Crystal record: BaSrCu2Si2 (P-6m2)

This crystal was derived from SrAuSi (P-6m2; itself a constructed crystal) by making a 4 + 4 superlattice of Sr and Ba (0001) planes (on the ordered crystal's own axes), then replacing Au by Cu.

How was it computed?
VASP relaxed the cell in r2SCAN, with PBE PAW potentials (Si, Cu, Sr_sv, Ba_sv_GW), a 520 eV cutoff, Gaussian smearing of 0.1 eV. A copy was also relaxed with PBEsol (VASP) and the machine-learned potential PET-OMAD-S.

Computing times, on virtual CPUs of a shared Intel Xeon server
Method | k-points | One run
r2SCAN (VASP) | 9×9×1 | 6.5 min on 16 CPUs
PBEsol (VASP) | 9×9×1 | 3.8 min on 8 CPUs
PET-OMAD-S | n/a | under 1 s on 1 CPU
One run is the wall time to compute the 24-atom cell from scratch, at fixed geometry with those k-points, plus any analysis of its bands, orbitals and charges, which differs between methods.

The density of states is a broadened average over interpolated bands, and can be 20% or more from the value at the Fermi level itself.

Where are the atoms?
The crystal is hexagonal, P-6m2 (No. 187), with a = 4.127 Å, c = 38.761 Å. Its sites are Si 2i (2/3, 1/3, 0.1301), 1e (2/3, 1/3, 0), 2i (2/3, 1/3, 0.2601), 2i (2/3, 1/3, 0.3801), 1f (2/3, 1/3, 1/2); Ba 2g (0, 0, 0.1951), 2g (0, 0, 0.0651); Sr 2g (0, 0, 0.3202), 2g (0, 0, 0.4401); Cu 2h (1/3, 2/3, 0.1301), 1c (1/3, 2/3, 0), 2h (1/3, 2/3, 0.2604), 2h (1/3, 2/3, 0.3801), 1d (1/3, 2/3, 1/2).

What does the calculation predict?
Formation energy (eV/atom): r2SCAN gives −0.343, PBEsol gives −0.316, PET-OMAD-S gives −0.302
Volume per atom (Å³): r2SCAN gives 23.82, PBEsol gives 23.03, PET-OMAD-S gives 23.07
Bulk modulus (GPa): PET-OMAD-S gives 55
Density of states within 0.4 eV of E_F (states/eV per atom): r2SCAN gives 0.60, PBEsol gives 0.63

It has no band gap in r2SCAN, and the states at the Fermi level are mainly Si p and Cu d.

What is known of its stability?
At 0 K, PET-OMAD-S finds no imaginary vibration at the zone centre.